Relaxed structures from a DFT study of these cases:
- rock-salt MgO with 4 Ca for Mg in 16 formula units; one quasi-random cell, stress-free
- rock-salt CaO; stress-free

They can include metastable forms, forms that only their symmetry keeps from distorting, and reference structures, such as a clean host or a free molecule. Many lattices were held, and may come from another functional. Learned potentials proposed many of the starting structures, and made any amorphous part.

A crystal, started in the rock salt structure (4 Ca, 12 Mg and 16 O atoms), relaxed in PBEsol with the lattice free:
32
Lattice="4.3508 4.3567 4.3988 4.352 4.3471 -4.3903 -4.3691 4.3654 -4.3892" pbc="T T T"
Mg 2.138 6.51 -4.453
O 2.124 8.714 -4.485
O -0.04 6.542 -4.391
O 2.051 2.275 -2.294
Ca -2.185 4.377 -2.279
O 0.056 4.358 -2.294
Mg 2.111 4.37 -2.269
O 2.141 6.443 -2.29
Mg -0.037 6.513 -2.308
Mg 4.322 6.55 -2.266
O 4.416 8.613 -2.292
Ca 2.136 8.701 -2.301
Ca 4.313 10.871 -2.267
O 4.225 4.451 -2.193
O -0.038 6.441 -0.192
O -0.032 2.278 -0.093
Mg 2.149 2.257 -0.064
Mg 0.011 4.345 -0.123
O 2.144 4.358 -0.096
Mg 4.283 4.375 -0.075
Mg 2.194 6.461 -0.123
O 4.319 6.534 -0.092
Mg 6.442 6.554 -0.124
O 2.246 8.717 -0.091
Mg 4.348 8.689 -0.061
O 6.401 8.71 -0.09
O 4.232 4.351 2.006
O 2.149 2.271 2.101
Mg 2.145 4.343 2.077
O 2.241 6.439 2.104
Mg 4.321 6.563 2.078
Ca 4.293 4.374 4.278

A crystal, started in the rock salt structure (4 Ca, 12 Mg and 16 O atoms), relaxed in r2SCAN+rVV10 with the lattice free:
32
Lattice="4.3351 4.3427 4.3876 4.3365 4.3308 -4.3771 -4.358 4.3536 -4.3757" pbc="T T T"
O 2.111 8.687 -4.471
O -0.043 6.522 -4.371
Mg 2.128 6.486 -4.436
O 2.036 2.274 -2.287
O 0.058 4.344 -2.286
Ca -2.183 4.363 -2.271
Mg 2.101 4.357 -2.26
O 2.131 6.417 -2.282
Mg -0.04 6.491 -2.301
Mg 4.305 6.53 -2.257
O 4.405 8.579 -2.284
Ca 2.125 8.676 -2.292
Ca 4.293 10.836 -2.259
O 4.202 4.443 -2.179
O -0.04 6.415 -0.197
O -0.033 2.277 -0.091
Mg 2.141 2.256 -0.06
Mg 0.012 4.33 -0.124
O 2.135 4.344 -0.095
Mg 4.266 4.361 -0.072
Mg 2.188 6.435 -0.123
O 4.303 6.512 -0.09
Mg 6.414 6.533 -0.125
O 2.245 8.689 -0.088
Mg 4.332 8.66 -0.056
O 6.372 8.681 -0.087
O 4.211 4.336 1.995
O 2.14 2.268 2.096
Mg 2.137 4.329 2.071
O 2.237 6.413 2.099
Mg 4.304 6.544 2.072
Ca 4.279 4.36 4.267

A crystal, started in the rock salt structure (4 Ca, 12 Mg and 16 O atoms), relaxed in LDA with the lattice free:
32
Lattice="4.3003 4.3062 4.3478 4.3014 4.2965 -4.3393 -4.3189 4.3151 -4.3382" pbc="T T T"
Mg 2.113 6.435 -4.402
O 2.1 8.614 -4.433
O -0.04 6.466 -4.339
O 2.026 2.249 -2.267
Ca -2.161 4.326 -2.253
O 0.056 4.307 -2.267
Mg -0.037 6.438 -2.281
O 2.116 6.367 -2.263
O 4.366 8.512 -2.265
Ca 2.111 8.601 -2.274
Mg 2.087 4.319 -2.243
O 4.175 4.401 -2.166
Mg 4.271 6.474 -2.24
Ca 4.262 10.746 -2.241
O -0.038 6.365 -0.191
Mg 2.124 2.229 -0.064
O -0.032 2.252 -0.092
Mg 0.01 4.295 -0.121
O 2.119 4.308 -0.095
Mg 4.233 4.324 -0.074
Mg 2.167 6.388 -0.12
O 4.269 6.458 -0.091
Mg 6.369 6.477 -0.122
O 2.222 8.616 -0.09
Mg 4.297 8.589 -0.06
O 6.326 8.609 -0.089
O 4.182 4.301 1.981
O 2.124 2.245 2.077
Mg 2.121 4.293 2.053
O 2.215 6.364 2.08
Mg 4.271 6.486 2.054
Ca 4.244 4.323 4.229
